Relaxed structures from a DFT study of W on Al's site in GaAlAs2 (P-4m2)

They can include metastable forms and reference structures, such as a clean host or a free molecule. Learned potentials proposed many of the starting structures, and made any amorphous part.

A periodic cell (Al11As24Ga12W, charge +3), relaxed in r2SCAN:
48
Lattice="-4.0142 -8.0284 -5.6691 4.0142 -8.0284 5.6691 -8.0284 4.0142 5.6691" pbc="T T T"
Al -6.069 -6.025 -2.779
W -2.027 -5.995 -2.807
As -2.013 -7.978 -1.455
As -2.011 -12.041 -1.413
As -6.039 -8.048 -1.435
As -6.033 -3.99 -1.43
As -1.99 -4.013 -1.443
Ga -4.103 -8.022 0.045
Ga -8.047 -4.103 -0.048
Ga -4.077 -4.03 0.031
As -3.997 -10.041 1.404
As -0.011 -10.018 1.435
As -8.011 -6.04 1.426
As -3.999 -6.022 1.431
As -4.044 -2.011 1.407
As -0.033 -1.998 1.438
As 0.038 -14.045 1.468
As -0.011 -6.015 1.452
As -8.13 -2.02 1.454
Al -6.008 -10.028 2.804
Al -2.02 -10.011 2.837
Al -10.03 -6.062 2.78
Al -6.01 -6.032 2.833
Al -2.046 -2.035 2.843
Al -2.018 -6.028 2.863
Al -6.013 -2.03 2.879
As -6.019 -12.026 4.218
As -6.024 -8.044 4.229
As -6.009 -4.043 4.244
As -2.011 -4.023 4.246
As -6.001 0.004 4.225
As -2.006 -8.04 4.267
As 1.989 -8.02 4.27
Ga -8.008 -7.945 5.631
Ga -4.031 -7.947 5.623
Ga -8.005 3.952 5.617
Ga -0.011 -8.025 5.686
Ga -7.957 -3.99 5.702
Ga -3.999 -4.009 5.666
Ga -0.009 -4.004 5.656
Ga -7.941 -0.012 5.703
Ga -4.015 -0.026 5.676
As -3.974 -6.012 7.093
As 0.029 -6.006 7.066
As -4.011 -2.019 7.095
Al -5.995 -5.961 8.446
Al -1.965 -6.018 8.495
Al -6.001 -2.006 8.501

A periodic cell (Al11As24Ga12W, charge +1, atomic moments summing to 1.7 μB), relaxed in r2SCAN:
48
Lattice="-4.0142 -8.0284 -5.6691 4.0142 -8.0284 5.6691 -8.0284 4.0142 5.6691" pbc="T T T"
Al -6.042 -6.021 -2.806
W -2.01 -6.016 -2.813
As -2.011 -12.044 -1.42
As -6.03 -8.033 -1.426
As -2.01 -8.048 -1.408
As -6.036 -4.002 -1.424
As -2.017 -3.987 -1.407
Ga -4.055 -8.025 0.029
Ga -8.048 -4.053 -0.019
Ga -4.059 -4.019 0.027
As 0 -14.046 1.42
As -4.012 -10.04 1.419
As -0.006 -10.031 1.426
As -8.025 -6.033 1.413
As -4.015 -6.021 1.433
As 0.001 -6.016 1.432
As -8.035 -2.011 1.42
As -4.022 -2.004 1.422
As -0.014 -2.005 1.421
Al -6.022 -10.031 2.825
Al -2.013 -10.026 2.837
Al -10.034 -6.046 2.801
Al -6.025 -6.018 2.834
Al -2.006 -6.017 2.842
Al -2.016 -2.012 2.842
Al -6.008 -2.013 2.864
As -6.026 -12.041 4.227
As -6.017 -8.027 4.233
As -2.002 -8.028 4.247
As -6.013 -4.022 4.249
As -2.002 -4.014 4.244
As -6.016 0.005 4.241
As 2 -8.022 4.254
Ga -8.017 -7.984 5.641
Ga -4.014 -7.995 5.648
Ga -8.021 3.98 5.642
Ga -0.004 -8.029 5.678
Ga -7.992 -4.004 5.689
Ga -4.002 -4.011 5.666
Ga -0.002 -4.011 5.668
Ga -7.996 -0.003 5.682
Ga -4.016 -0.013 5.668
As -3.999 -6.015 7.084
As 0.011 -6.019 7.081
As -4.012 -2.012 7.086
Al -6.01 -5.99 8.471
Al -1.994 -6.024 8.497
Al -6.012 -2.005 8.498

A periodic cell (Al11As24Ga12W, charge -1), relaxed in r2SCAN:
48
Lattice="-4.0142 -8.0284 -5.6691 4.0142 -8.0284 5.6691 -8.0284 4.0142 5.6691" pbc="T T T"
Al -6.004 -6.022 -2.826
W -2.002 -6.018 -2.816
As -2.001 -12.039 -1.419
As -6.002 -8.02 -1.406
As -1.991 -8.015 -1.417
As -5.996 -4.017 -1.42
As -1.983 -4.026 -1.418
Ga -3.994 -12.041 0.019
Ga -8.016 -8.024 0.007
Ga -3.981 -8.029 0.035
Ga 0.002 -8.05 0.024
Ga -12.03 -4.026 0.002
Ga -8.005 -4.01 -0.001
Ga -3.984 -4.007 0.024
Ga 0.012 -4.005 0.018
As 0.029 -14.061 1.439
As 0.016 -10.059 1.434
As -4.006 -10.044 1.447
As -8.023 -6.021 1.422
As -4.013 -6.011 1.449
As 0.016 -6.021 1.431
As -8.04 -2.012 1.447
As -4.007 -1.996 1.444
As 0.009 -2.002 1.43
Al -6.017 -10.039 2.848
Al -1.984 -10.046 2.843
Al -10.027 -6.018 2.844
Al -6.021 -6.014 2.845
Al -1.988 -6.009 2.836
Al 2.013 -6.021 2.845
Al -6.016 -2.003 2.851
Al -1.991 -1.992 2.851
As -6.015 -12.051 4.241
As -6.009 -8.022 4.239
As -1.979 -8.022 4.228
As 2.024 -8.034 4.246
As -6.014 -4.013 4.26
As -1.987 -4.006 4.256
As -6.009 0.006 4.254
Ga -8.012 -8.037 5.666
Ga -3.982 -8.043 5.663
Ga 0.019 -8.035 5.673
Ga -4.004 -4.019 5.675
As -4.002 -6.026 7.083
As 0.014 -6.031 7.094
As -4.005 -2.009 7.094
Al -5.999 -6.026 8.51
Al -1.999 -6.024 8.504

A periodic cell (Al11As24Ga12W, charge -1, atomic moments summing to 1.5 μB), relaxed in r2SCAN:
48
Lattice="-4.0142 -8.0284 -5.6691 4.0142 -8.0284 5.6691 -8.0284 4.0142 5.6691" pbc="T T T"
W -2.114 -6.019 -2.897
Al -6.066 -6.016 -2.817
As -2.021 -12.02 -1.442
As -6.014 -8.019 -1.413
As -1.965 -7.982 -1.429
As -1.978 -4.055 -1.443
As -6.014 -4.013 -1.417
Ga -4.008 -12.034 0.01
Ga -8.027 -8.024 0.001
Ga -3.982 -8.027 0.006
Ga 0.007 -8.046 0.018
Ga -8.011 -3.993 0.018
Ga -3.981 -4.002 -0.001
Ga -0.003 -3.993 0.013
As -0.122 -14.043 1.369
As -0.004 -10.06 1.437
As -4.017 -10.036 1.439
As -8.025 -6.022 1.424
As -4.016 -6.011 1.429
As 0.013 -6.017 1.419
As -3.996 -1.996 1.434
As 0.011 -1.98 1.434
As -8.032 -2.02 1.494
Al -6.024 -10.039 2.844
Al -2.003 -10.048 2.843
Al -10.026 -5.987 2.834
Al -6.016 -6.018 2.837
Al -1.995 -6.014 2.825
Al 2.005 -6.017 2.832
Al -6.001 -2.004 2.85
Al -1.991 -1.987 2.842
As -6.019 -12.05 4.244
As -6.019 -8.025 4.24
As -1.996 -8.025 4.228
As 2 -8.045 4.225
As -1.996 -4.008 4.242
As -6.015 -4.016 4.25
As -6.023 0.003 4.252
Ga -8.038 -8.008 5.645
Ga -3.995 -8.076 5.674
Ga 0.005 -8.034 5.669
Ga -4.008 -4.024 5.667
As -4.023 -6.039 7.076
As -0.032 -6.025 7.086
As -4.011 -2.011 7.089
Al -6.023 -6.051 8.494
Al -2.03 -6.026 8.506
Ga -4.021 -4.026 11.316

A periodic cell (Al11As24Ga12W, charge -3), relaxed in r2SCAN:
48
Lattice="-4.0142 -8.0284 -5.6691 4.0142 -8.0284 5.6691 -8.0284 4.0142 5.6691" pbc="T T T"
W -2.359 -6.021 -3.075
Al -2.028 -9.934 -2.82
Al -5.933 -6.029 -2.739
As -2.001 -11.987 -1.464
As -2.021 -7.861 -1.514
As -2.025 -4.161 -1.53
As -5.978 -4.013 -1.367
As -5.993 -8.041 -1.343
Ga -3.958 -12.062 0.042
Ga -8.033 -8.004 0.021
Ga -3.909 -8.045 0.044
Ga -0.077 -8.018 -0.007
Ga -3.903 -3.996 0.022
Ga -0.082 -3.997 -0.023
Ga -7.991 -3.945 0.057
As -0.278 -14.08 1.143
As -0.003 -10.053 1.402
As -8.036 -6.003 1.444
As 0.016 -6.004 1.421
As -0.011 -1.992 1.421
As -3.991 -10.067 1.474
As -4.006 -6.006 1.453
As -4.002 -1.988 1.468
As -8.163 -2.003 1.555
Al 1.993 -10.129 2.824
Al -6.011 -5.993 2.844
Al -1.978 -6.02 2.845
Al -6.05 -1.983 2.829
Al -1.966 -10.072 2.864
Al -6.01 -10.04 2.852
Al 1.995 -6.017 2.858
Al -1.99 -1.973 2.872
As -5.987 -12.061 4.237
As 2.007 -8.09 4.181
As -5.973 -8.007 4.223
As -1.949 -8.036 4.248
As -6.033 -3.993 4.261
As -1.969 -4.008 4.269
As -6.035 0.011 4.267
Ga -7.984 -7.971 5.621
Ga -8.01 3.915 5.594
Ga -3.958 -8.098 5.707
Ga 0.063 -8.029 5.699
Ga -4.011 -4.019 5.671
As -4.015 -6.03 7.082
As 0.038 -6.04 7.147
As -4.011 -2.004 7.108
Al -2.007 -6.033 8.501

A periodic cell (Al11As24Ga12W, charge -3, atomic moments summing to 1.2 μB), relaxed in r2SCAN:
48
Lattice="-4.0142 -8.0284 -5.6691 4.0142 -8.0284 5.6691 -8.0284 4.0142 5.6691" pbc="T T T"
W -2.119 -6.032 -2.892
Al -2.033 -9.942 -2.812
Al -5.927 -6.028 -2.815
As -2.053 -12.001 -1.48
As -5.987 -8.012 -1.374
As -2.016 -7.94 -1.401
As -1.991 -4.105 -1.438
As -5.959 -4.028 -1.406
Ga -4 -12.059 0.028
Ga -0.046 -8.064 0.036
Ga -8.033 -8.003 0.002
Ga -7.983 -3.973 -0.001
Ga -3.933 -3.981 0.045
Ga -0.04 -3.969 0.027
Ga -3.954 -8.045 0.074
As -0.069 -14.048 1.304
As 0.007 -10.114 1.407
As -8.051 -6.001 1.429
As 0.011 -6.009 1.406
As -0.015 -1.951 1.432
As -4.017 -10.086 1.472
As -4.022 -5.999 1.451
As -8.093 -2.002 1.461
As -4.027 -1.954 1.473
Al -6.031 -10.056 2.849
Al -1.972 -10.078 2.84
Al -6.029 -6.005 2.836
Al -1.983 -6 2.82
Al 1.981 -6.02 2.842
Al -6.066 -1.979 2.837
Al -2.006 -1.96 2.866
As -6.018 -12.069 4.232
As 2.005 -8.072 4.191
As -6.009 -8.021 4.216
As -1.951 -8.021 4.191
As -6.052 -4.001 4.253
As -2.001 -3.998 4.254
As -6.044 0.019 4.26
Ga -3.959 -8.086 5.645
Ga -8.05 -8.044 5.591
Ga 0.031 -8.022 5.676
Ga -4.035 -4.022 5.667
As -4.023 -6.043 7.059
As 0.019 -6.04 7.112
As -4.024 -2.004 7.091
Al -6.022 -6.114 8.5
Al -2.017 -6.034 8.481
Ga -4.024 -4.027 11.293

A periodic cell (Al11As24Ga12W, charge -2, atomic moments summing to 0.6 μB), relaxed in r2SCAN:
48
Lattice="-4.0142 -8.0284 -5.6691 4.0142 -8.0284 5.6691 -8.0284 4.0142 5.6691" pbc="T T T"
W -2.081 -6.017 -2.913
Al -1.986 -9.986 -2.806
Al -6.016 -6.021 -2.819
As -1.959 -4.093 -1.451
As -1.999 -12.022 -1.439
As -5.987 -8.018 -1.397
As -1.959 -7.944 -1.446
As -5.982 -4.02 -1.414
Ga -3.98 -12.043 0.024
Ga -0.007 -8.053 0.027
Ga -8.01 -8.014 0.006
Ga -3.933 -8.028 0.02
Ga -7.984 -3.99 0.018
Ga -3.936 -4 0.004
Ga -0.004 -3.988 0.019
As -0.073 -14.064 1.368
As 0.021 -10.077 1.438
As -8.013 -6.018 1.432
As -4.001 -6.005 1.439
As 0.03 -6.016 1.421
As -3.979 -1.99 1.445
As 0.032 -1.979 1.438
As -3.999 -10.046 1.451
As -8.029 -2.016 1.484
Al -1.976 -10.057 2.845
Al -6 -6.013 2.844
Al -1.973 -6.01 2.827
Al 2.015 -6.019 2.845
Al -5.998 -1.998 2.844
Al -1.969 -1.978 2.85
Al -6.007 -10.043 2.851
As -6.003 -12.054 4.247
As 2.023 -8.051 4.22
As -6 -8.023 4.24
As -1.971 -8.024 4.224
As -6.013 -4.01 4.257
As -1.973 -4.004 4.253
As -6.011 0.006 4.258
Ga -3.969 -8.07 5.679
Ga -8.017 -8.029 5.657
Ga 0.031 -8.033 5.672
Ga -4 -4.021 5.668
Ga -8.019 3.99 5.652
As -4.009 -6.028 7.079
As -0.004 -6.032 7.099
As -3.997 -2.007 7.093
Al -6.004 -6.072 8.52
Al -2.012 -6.026 8.508

A periodic cell (Al11As24Ga12W, charge -2, atomic moments summing to 2.1 μB), relaxed in r2SCAN:
48
Lattice="-4.0142 -8.0284 -5.6691 4.0142 -8.0284 5.6691 -8.0284 4.0142 5.6691" pbc="T T T"
W -2.055 -6.053 -2.857
Al -1.996 -9.971 -2.819
Al -5.984 -6.024 -2.828
As -2.023 -12.008 -1.457
As -5.98 -8.009 -1.389
As -1.98 -7.994 -1.361
As -1.967 -4.069 -1.426
As -5.961 -4.029 -1.415
Ga -3.992 -12.045 0.021
Ga 0.012 -8.061 0.039
Ga -8.012 -8.006 0.005
Ga -7.971 -3.979 -0.001
Ga -3.94 -3.988 0.028
Ga -0.001 -3.973 0.025
Ga -3.965 -8.046 0.063
As -0.049 -14.039 1.372
As 0.027 -10.096 1.43
As -8.02 -6.002 1.433
As -4.001 -6.005 1.445
As 0.037 -6.009 1.413
As -8.024 -1.997 1.443
As 0.014 -1.96 1.444
As -4.005 -10.075 1.475
As -3.999 -1.968 1.465
Al -1.965 -10.069 2.841
Al -6.003 -6.016 2.842
Al -1.967 -6.003 2.818
Al -6.029 -1.989 2.844
Al -6.014 -10.057 2.856
Al -1.984 -1.967 2.859
As -6.003 -12.067 4.244
As 2.024 -8.052 4.216
As -5.997 -8.029 4.231
As -1.948 -8.02 4.193
As -1.983 -4.002 4.246
As -6.018 -4.007 4.251
As -6.017 0.01 4.26
Ga -3.949 -8.078 5.64
Ga -8.027 -8.047 5.626
Ga -8.016 -12.032 5.65
Ga 0.03 -8.032 5.67
Ga -4.004 -4.026 5.666
As -4.004 -6.048 7.068
As 0.008 -6.035 7.096
As -3.997 -2.007 7.088
Al -6 -6.084 8.501
Al -2.006 -6.033 8.494
Al -6.011 -1.999 8.504

A periodic cell (Al11As24Ga12W, atomic moments summing to 0.9 μB), relaxed in r2SCAN:
48
Lattice="-4.0142 -8.0284 -5.6691 4.0142 -8.0284 5.6691 -8.0284 4.0142 5.6691" pbc="T T T"
Al -6.026 -6.018 -2.818
W -2.01 -6.012 -2.821
As -2.002 -12.036 -1.428
As -6.02 -8.024 -1.424
As -2.004 -8.033 -1.42
As -6.014 -4.005 -1.431
As -2 -3.999 -1.421
Ga -4.004 -12.034 -0.002
Ga -4.022 -8.032 0.021
Ga -8.023 -4.022 -0.02
Ga -4.02 -4 0.017
As 0.01 -14.057 1.428
As -4.01 -10.042 1.43
As 0.006 -10.044 1.42
As -8.028 -6.023 1.407
As -4.017 -6.013 1.426
As 0.008 -6.019 1.423
As -8.041 -2.009 1.421
As -4.027 -1.991 1.431
As -0.009 -2.002 1.423
Al -6.022 -10.037 2.83
Al -1.996 -10.034 2.83
Al -10.031 -6.029 2.809
Al -6.024 -6.013 2.826
Al -2 -6.011 2.826
Al -2.012 -1.999 2.839
Al -6.023 -2.006 2.856
As -6.021 -12.049 4.225
As -6.019 -8.021 4.222
As -1.992 -8.023 4.226
As 2.01 -8.03 4.24
As -6.015 -4.017 4.246
As -1.995 -4.009 4.238
As -6.018 0.008 4.239
Ga -4.004 -8.024 5.64
Ga -8.013 -8.021 5.65
Ga 0.005 -8.029 5.664
Ga -8.015 -4.022 5.677
Ga -4.002 -4.014 5.66
Ga -8.01 0.006 5.677
Ga -4.013 -0.003 5.663
As -4.001 -6.024 7.07
As 0.014 -6.021 7.077
As -4.009 -2.01 7.082
Al -6.004 -6.008 8.474
Al -1.997 -6.023 8.49
Al -6.013 -2.003 8.496
Ga -4.006 -4.032 11.316

A periodic cell (Al11As24Ga12W, atomic moments summing to 2.3 μB), relaxed in r2SCAN:
48
Lattice="-4.0142 -8.0284 -5.6691 4.0142 -8.0284 5.6691 -8.0284 4.0142 5.6691" pbc="T T T"
W -2.068 -6.02 -2.915
Al -6.096 -6.016 -2.816
As -2.024 -12.031 -1.435
As -6.021 -8.025 -1.424
As -1.966 -8.003 -1.424
As -6.031 -4.008 -1.417
As -1.992 -4.038 -1.427
Ga -4.02 -12.037 0.004
Ga -0.019 -12.005 -0.022
Ga -8.022 -8.036 0.005
Ga -4.006 -8.028 -0.005
Ga -8.03 -4.024 0.01
Ga -4.013 -4.01 -0.002
As -0.134 -14.033 1.386
As -4.017 -10.034 1.423
As -0.011 -10.042 1.434
As -8.013 -6.03 1.423
As -4.009 -6.021 1.417
As 0.007 -6.019 1.426
As -3.975 -2.003 1.42
As 0.017 -1.994 1.422
As -7.961 -2.016 1.465
Al -6.021 -10.034 2.841
Al -2.017 -10.035 2.842
Al 1.999 -10.042 2.825
Al -10.02 -6.01 2.823
Al -6.008 -6.022 2.838
Al -2.002 -6.019 2.832
Al -1.982 -1.999 2.838
Al -5.958 -2.011 2.858
As -2.008 -8.028 4.245
As 1.991 -8.032 4.242
As -2 -4.011 4.239
As -6.027 -12.042 4.252
As -6.024 -8.028 4.25
As -6.004 -4.021 4.251
As -6.011 0 4.251
Ga -4.013 -8.034 5.673
Ga -0.006 -8.028 5.679
Ga 4.001 -8.043 5.654
Ga -7.999 -4.016 5.685
Ga -4.001 -4.019 5.671
Ga -8.012 0.003 5.677
As -4.024 -6.025 7.088
As -0.047 -6.018 7.086
As -4.01 -2.014 7.094
Al -2.032 -6.024 8.514
Al -6.019 -2.005 8.501

A periodic cell (Al11As24Ga12W, charge +2, atomic moments summing to 0.9 μB), relaxed in r2SCAN:
48
Lattice="-4.0142 -8.0284 -5.6691 4.0142 -8.0284 5.6691 -8.0284 4.0142 5.6691" pbc="T T T"
Al -6.074 -6.022 -2.784
W -2.022 -6.004 -2.816
As -2.01 -8.037 -1.465
As -2.008 -12.05 -1.41
As -6.034 -8.043 -1.428
As -6.034 -3.994 -1.414
As -2.007 -3.983 -1.449
Ga -4.075 -8.023 0.033
Ga -8.053 -4.07 -0.028
Ga -4.059 -4.032 0.033
As -4.005 -10.038 1.408
As -0.011 -10.024 1.426
As -8.02 -6.035 1.415
As -4.006 -6.029 1.434
As -0.004 -6.019 1.44
As -4.013 -2.009 1.411
As -0.016 -2.002 1.414
As -0.01 -14.044 1.466
As -8.05 -2.014 1.475
Al -6.018 -10.029 2.812
Al -2.018 -10.022 2.837
Al -10.034 -6.071 2.785
Al -6.02 -6.021 2.833
Al -2.017 -2.021 2.838
Al -2.011 -6.021 2.855
Al -5.983 -2.019 2.877
As -6.02 -12.034 4.219
As -6.02 -8.034 4.228
As -2.002 -4.015 4.244
As -6.006 0.007 4.237
As -2.006 -8.037 4.26
As 1.995 -8.012 4.266
As -6.015 -4.029 4.25
Ga -8.008 -7.968 5.638
Ga -4.029 -7.969 5.635
Ga -8.011 3.966 5.624
Ga -0.008 -8.026 5.686
Ga -7.988 -3.994 5.688
Ga -3.998 -4.008 5.661
Ga -0.004 -4.013 5.666
Ga -7.967 -0.011 5.689
Ga -4.014 -0.023 5.677
As -3.997 -6.011 7.084
As 0.005 -6.016 7.08
As -4.015 -2.019 7.092
Al -6.007 -5.96 8.457
Al -1.993 -6.021 8.494
Al -6.01 -2.004 8.503

A periodic cell (Al23As48Ga24W, charge +1, atomic moments summing to 1.7 μB), relaxed in r2SCAN:
96
Lattice="8.0284 0 -11.3381 4.0142 12.0426 -5.6691 8.0284 4.0142 11.3381" pbc="T T T"
As 10.032 8.031 -12.765
As 10.026 12.038 -12.758
As 14.053 12.047 -12.751
Ga 12.038 8.036 -11.353
Ga 12.005 12.051 -11.316
As 8.031 2.007 -9.925
As 8.021 6.029 -9.922
As 12.052 6.034 -9.919
As 8.028 10.033 -9.917
As 12.046 10.033 -9.918
As 16.062 14.048 -9.903
Al 6.004 2.007 -8.479
W 10.037 2.012 -8.505
Al 10.036 6.038 -8.534
Al 10.032 10.033 -8.509
Al 14.051 10.041 -8.501
Al 14.053 14.051 -8.493
As 6.013 4.02 -7.089
As 10.041 4.015 -7.079
As 6.017 8.029 -7.095
As 10.039 8.023 -7.094
As 14.051 8.031 -7.096
As 6.022 12.042 -7.102
As 10.041 12.042 -7.091
As 14.048 12.044 -7.088
Ga 8.025 8.023 -5.685
Ga 12.048 8.027 -5.676
Ga 8.025 12.003 -5.692
Ga 12.045 12.036 -5.665
Ga 16.055 12.039 -5.67
Ga 7.99 4.013 -5.646
Ga 12.087 4.008 -5.644
As 4.012 2.008 -4.255
As 8.036 10.021 -4.25
As 12.04 14.048 -4.255
As 8.028 2.01 -4.235
As 4.015 6.021 -4.249
As 8.032 6.029 -4.246
As 12.043 6.026 -4.246
As 4.008 10.024 -4.25
As 12.046 10.027 -4.248
As 16.057 10.036 -4.249
As 16.051 14.045 -4.249
Al 6.022 10.018 -2.861
Al 6.009 2.007 -2.835
Al 6.017 6.022 -2.838
Al 10.038 6.016 -2.832
Al 14.059 6.018 -2.841
Al 10.043 10.029 -2.837
Al 14.054 10.036 -2.837
Al 10.059 14.049 -2.812
Al 18.056 14.048 -2.838
Al 14.047 14.05 -2.834
As 2.007 4.017 -1.435
As 6.028 4.013 -1.421
As 10.037 4.015 -1.417
As 14.045 4.018 -1.42
As 6.025 8.032 -1.423
As 10.04 8.025 -1.426
As 14.041 8.023 -1.426
As 10.045 12.035 -1.423
As 14.048 12.043 -1.427
Ga 8.032 4.019 0.006
Ga 12.042 4.01 0.006
Ga 4.01 4.056 -0.026
Ga 8.035 8.024 -0.006
Ga 12.04 8.031 0.003
Ga 16.057 8.063 -0.027
Ga 8.069 12.044 0.025
Ga 12.052 12.04 0.003
Ga 16.052 12.05 -0.009
Ga 16.046 16.052 0.002
As 4.016 2.008 1.411
As 8.036 6.025 1.422
As 12.049 6.021 1.418
As 8.026 10.025 1.421
As 12.043 10.036 1.422
As 12.045 14.047 1.419
Al 6.031 6.028 2.834
Al 10.043 6.024 2.837
Al 10.038 10.037 2.833
Al 14.046 10.038 2.833
Al 10.049 14.047 2.841
Al 14.05 14.044 2.828
As 6.033 4.02 4.245
As 10.035 4.015 4.244
As 10.03 8.031 4.243
As 10.033 12.041 4.245
Ga 12.046 16.019 5.647
Ga 8.039 4.014 5.673
Ga 8.026 8.033 5.666
Ga 12.03 8.032 5.668
Ga 12.038 12.033 5.661
As 8.031 6.024 7.084
Al 10.036 6.022 8.492
Al 10.034 10.043 8.495

A periodic cell (Al23As48Ga24W, charge -1), relaxed in r2SCAN:
96
Lattice="8.0284 0 -11.3381 4.0142 12.0426 -5.6691 8.0284 4.0142 11.3381" pbc="T T T"
Al 10.047 10.036 -14.168
As 10.042 8.027 -12.755
As 10.042 12.04 -12.754
As 14.049 12.057 -12.782
Ga 8.032 8.02 -11.334
Ga 12.05 8.023 -11.329
Ga 8.04 12.039 -11.338
Ga 12.062 12.028 -11.329
As 8.052 2.007 -9.893
As 8.032 6.02 -9.916
As 12.046 6.018 -9.918
As 8.03 10.031 -9.918
As 12.043 10.022 -9.902
As 16.06 14.044 -9.916
Al 6.024 2.005 -8.501
W 10.043 2.004 -8.501
Al 6.032 6.016 -8.496
Al 10.04 6.023 -8.502
Al 6.025 10.037 -8.501
Al 10.037 10.034 -8.501
Al 14.054 10.025 -8.498
Al 14.055 14.049 -8.508
As 6.03 4.011 -7.082
As 10.037 3.993 -7.114
As 6.024 8.028 -7.088
As 10.036 8.032 -7.09
As 14.05 8.021 -7.082
As 6.023 12.037 -7.091
As 10.043 12.04 -7.096
As 14.056 12.04 -7.093
Ga 4.027 4.008 -5.665
Ga 8.049 4.021 -5.659
Ga 12.029 4.018 -5.667
Ga 4.02 8.026 -5.661
Ga 8.034 8.031 -5.664
Ga 12.038 8.023 -5.664
Ga 12.045 12.045 -5.676
Ga 16.06 12.038 -5.668
Ga 8.037 12.053 -5.668
As 8.033 10.032 -4.25
As 12.039 10.038 -4.252
As 4.022 2.002 -4.243
As 8.033 2.004 -4.245
As 4.018 6.016 -4.245
As 8.03 6.032 -4.236
As 12.048 6.024 -4.234
As 4.019 10.031 -4.248
As 16.06 10.033 -4.244
As 12.05 14.046 -4.245
As 16.067 14.048 -4.245
Al 2.016 2.004 -2.826
Al 6.035 2.005 -2.835
Al 2.013 6.017 -2.829
Al 6.026 6.021 -2.831
Al 10.038 6.023 -2.828
Al 14.052 6.023 -2.827
Al 6.026 10.03 -2.834
Al 10.033 10.037 -2.834
Al 14.045 10.04 -2.839
Al 10.042 14.046 -2.829
Al 14.057 14.048 -2.835
As 2.009 4.015 -1.424
As 6.031 4.014 -1.428
As 10.04 4.011 -1.419
As 14.047 4.005 -1.43
As 6.022 8.023 -1.419
As 10.033 8.03 -1.416
As 14.043 8.037 -1.429
As 10.038 12.038 -1.414
As 14.053 12.043 -1.42
Ga 4.024 4 -0.002
Ga 8.031 4.009 0
Ga 12.048 4.015 0
Ga 16.052 4.021 0.001
Ga 8.024 8.021 0.006
Ga 12.042 8.025 0.002
Ga 16.051 8.018 -0.003
Ga 8.014 12.03 0.002
Ga 12.04 12.035 -0.001
As 4.001 2.007 1.444
As 8.025 6.014 1.427
As 12.038 6.019 1.428
As 8.037 10.023 1.434
As 12.05 10.03 1.429
As 12.045 14.044 1.422
Al 6.017 6.013 2.84
Al 10.033 6.018 2.84
Al 10.041 10.029 2.842
Al 10.031 14.042 2.829
As 6.024 4.012 4.257
As 10.041 4.011 4.252
As 10.041 8.025 4.257
As 10.042 12.039 4.251
Ga 8.028 4.013 5.67
Ga 8.03 8.022 5.676
As 8.034 6.017 7.099

A periodic cell (Al23As48Ga24W, atomic moments summing to 0.9 μB), relaxed in r2SCAN:
96
Lattice="8.0284 0 -11.3381 4.0142 12.0426 -5.6691 8.0284 4.0142 11.3381" pbc="T T T"
Al 10.034 10.035 -14.171
As 10.034 8.028 -12.76
As 10.031 12.038 -12.756
As 14.053 12.039 -12.764
Ga 12.042 8.033 -11.342
Ga 12.034 12.04 -11.324
As 8.044 2.003 -9.914
As 8.026 6.023 -9.923
As 12.052 6.021 -9.929
As 8.028 10.031 -9.919
As 12.049 10.03 -9.91
As 16.062 14.046 -9.906
Al 6.021 2.006 -8.484
W 10.034 2.012 -8.485
Al 6.024 6.019 -8.504
Al 10.04 6.033 -8.53
Al 10.036 10.027 -8.51
Al 14.053 10.03 -8.496
Al 14.053 14.049 -8.498
As 6.018 4.017 -7.085
As 10.04 4.019 -7.091
As 6.02 8.027 -7.094
As 10.035 8.023 -7.091
As 14.051 8.024 -7.085
As 6.019 12.037 -7.106
As 10.04 12.033 -7.098
As 14.051 12.04 -7.091
Ga 8.019 4.016 -5.654
Ga 12.059 4.013 -5.655
Ga 8.027 8.025 -5.674
Ga 12.04 8.023 -5.669
Ga 8.027 12.03 -5.686
Ga 12.042 12.045 -5.674
Ga 16.055 12.039 -5.669
As 4.019 2.005 -4.251
As 4.007 10.029 -4.251
As 8.039 10.028 -4.254
As 12.039 10.036 -4.256
As 8.028 2.006 -4.236
As 4.016 6.02 -4.248
As 8.034 6.028 -4.24
As 12.042 6.022 -4.241
As 16.056 10.034 -4.249
As 12.033 14.049 -4.246
As 16.058 14.048 -4.249
Al 6.023 10.023 -2.861
Al 2.011 2.006 -2.842
Al 6.02 2.002 -2.835
Al 6.023 6.029 -2.838
Al 10.038 6.024 -2.825
Al 14.05 6.019 -2.835
Al 10.039 10.032 -2.835
Al 14.046 10.039 -2.844
Al 10.041 14.048 -2.812
Al 14.048 14.047 -2.84
As 2.005 4.017 -1.436
As 6.03 4.018 -1.433
As 10.036 4.015 -1.418
As 14.043 4.01 -1.429
As 6.024 8.036 -1.42
As 10.036 8.03 -1.415
As 14.043 8.032 -1.434
As 10.044 12.034 -1.418
As 14.048 12.041 -1.428
Ga 4.018 4.018 -0.022
Ga 8.027 4.013 0.001
Ga 12.044 4.014 0.001
Ga 8.028 8.023 0.005
Ga 12.046 8.027 0.002
Ga 16.052 8.037 -0.018
Ga 8.043 12.037 0.015
Ga 12.047 12.035 0.001
Ga 16.053 12.042 -0.004
Ga 16.052 16.052 -0.001
As 4.003 2.004 1.428
As 8.03 6.017 1.426
As 12.054 6.019 1.424
As 8.03 10.027 1.429
As 12.044 10.03 1.424
As 12.042 14.046 1.417
Al 6.021 6.022 2.835
Al 10.042 6.021 2.835
Al 10.039 10.036 2.838
Al 10.04 14.044 2.834
Al 14.049 14.045 2.828
As 10.037 4.011 4.24
As 10.035 8.029 4.245
As 10.035 12.041 4.25
As 6.031 4.019 4.25
Ga 8.035 4.015 5.669
Ga 8.03 8.026 5.671
Ga 12.039 8.028 5.67
Ga 12.042 12.038 5.667
Ga 12.038 16.041 5.652
As 8.027 6.02 7.092
Al 10.036 10.039 8.499
